Relaxed structures from a DFT study of SiMe3Cl adsorbed on hydroxylated bixbyite In2O3(111), with 3.4 bridging OH per nm²

They can include metastable forms and reference structures, such as a clean host or a free molecule. Learned potentials proposed many of the starting structures, and made any amorphous part.

A slab (C3ClH21In48O78Si), relaxed in r2SCAN+rVV10 with the first 49 atoms held:
152
Lattice="14.3236 0 0 -7.1618 12.4046 0 0 0 32" pbc="T T F"
H 4.276 0.312 5.001
H 11.913 3.546 5
H 5.291 8.563 5
H 0.086 6.326 5.257
H -1.729 9.163 5.256
H 1.632 9.319 5.257
O 4.125 0.157 5.938
O 12.12 3.493 5.937
O 5.232 8.755 5.94
O -0.043 6.332 6.211
O 1.694 9.202 6.211
O -1.659 9.272 6.21
O 3.449 5.996 6.622
O -3.696 6.417 6.621
O 0.241 12.394 6.621
O 8.838 3.029 6.812
O 5.363 3.233 6.812
O 7.277 6.14 6.812
O 10.528 0.131 6.859
O 2.008 3.218 6.858
O 8.942 9.053 6.859
In -1.904 5.331 7.169
In 3.492 8.091 7.17
In -1.595 11.385 7.169
In 3.666 1.933 7.328
In 7.031 1.986 7.265
In 10.812 2.209 7.328
In 9.084 5.096 7.264
In 5.364 5.319 7.264
In 7 8.26 7.328
In -0.003 8.269 7.389
In 1.7 5.216 7.525
In -3.497 8.32 7.525
In 1.79 11.269 7.525
In 0.347 2.245 7.673
In -5.394 10.978 7.673
In 5.04 11.583 7.672
O 1.87 0.644 7.817
O 12.826 1.298 7.816
O 6.782 10.46 7.818
O -0.257 4.351 8.133
O 3.517 10.007 8.134
O -3.268 10.448 8.133
O 5.279 0.783 8.196
O 11.002 4.181 8.196
O 5.197 7.437 8.195
O -1.653 7.294 8.305
O 1.667 7.327 8.305
O -0.021 10.185 8.306
O 7.334 2.214 9.343
O 5.454 4.943 9.324
O 8.721 5.177 9.337
O 3.478 2.355 9.513
O 7.45 8.203 9.523
O 10.54 1.826 9.562
O 1.944 4.891 9.684
O -3.907 8.264 9.684
O 1.954 11.654 9.719
O 0.297 2.028 9.838
O -5.559 11.14 9.831
O 5.263 11.648 9.844
In 2.06 0.874 10.139
In 5.408 1.297 10.193
In 12.547 1.349 10.154
In 10.494 4.022 10.211
In 5.569 7.07 10.207
In 6.891 10.177 10.159
In 0.007 4.149 10.303
In -3.585 10.325 10.3
In 3.578 10.344 10.323
In 7.16 4.107 10.365
In 3.817 4.228 10.456
In 1.787 6.937 10.451
In 8.904 6.967 10.458
In -2.064 7.383 10.454
In 0.264 10.492 10.465
In 8.766 1.175 10.574
O -0.287 6.261 10.769
O 1.886 9.039 10.779
O -1.6 9.534 10.768
O -1.919 3.394 10.924
O -3.267 12.384 10.921
O 5.19 9.042 10.951
O 6.864 0.066 11.142
O 10.839 5.906 11.129
O 3.762 6.435 11.122
O 5.577 3.048 11.367
O 8.884 3.255 11.402
O 6.996 6.009 11.371
O 1.652 1.006 12.276
O 12.692 0.95 12.29
O 7.228 10.47 12.267
O -3.901 10.172 12.443
O 0.28 3.969 12.477
O 3.314 4.099 12.459
O 9.025 7.46 12.456
O 3.601 10.693 12.508
O 9.069 0.732 12.689
O 1.489 7.003 12.799
O -1.874 7.62 12.779
O 0.351 10.234 12.849
In 2.1 9.107 12.948
In -1.797 9.676 12.945
In -0.34 6.055 12.953
In -1.658 3.093 13.08
In 5.374 9.424 13.119
In -3.735 12.349 13.066
In -7.118 12.393 13.178
In 7.133 0.072 13.315
In 3.492 6.084 13.325
In 10.653 6.335 13.326
In 5.191 3.215 13.439
In 7.281 6.286 13.445
In 8.748 9.283 13.435
In 10.968 0.216 13.462
In 1.889 2.953 13.47
In 8.944 2.958 13.493
O -1.903 11.604 13.741
O -1.984 5.081 13.784
O 3.777 8.164 13.763
O 6.996 2.19 13.866
O 10.912 2.336 13.918
O 8.952 5.049 13.899
O 5.45 5.272 13.89
O 3.662 1.847 14.025
O 6.919 8.292 14.023
O 5.65 11.368 14.307
O 0.045 1.948 14.381
O -5.444 11.416 14.369
O 2.171 4.808 14.692
O -4.108 8.128 14.675
H -0.104 1.951 15.333
H 5.487 11.352 15.258
H -5.39 11.555 15.321
O 0.331 11.951 15.451
H 2.326 4.792 15.64
H -4.2 8.007 15.624
H -2.351 9.899 15.733
H 1.291 11.996 15.691
H -0.722 9.193 15.841
Cl 3.225 12.046 15.866
H 4.648 0.639 15.965
C -1.451 9.836 16.348
Si -0.708 11.515 16.703
C 5.168 0.431 16.904
H 5.634 1.363 17.233
H -1.725 9.328 17.278
H 4.43 0.144 17.659
H 1.137 10.615 18.099
C 0.377 11.391 18.213
H 0.895 12.333 18.408
H -0.219 11.148 19.096
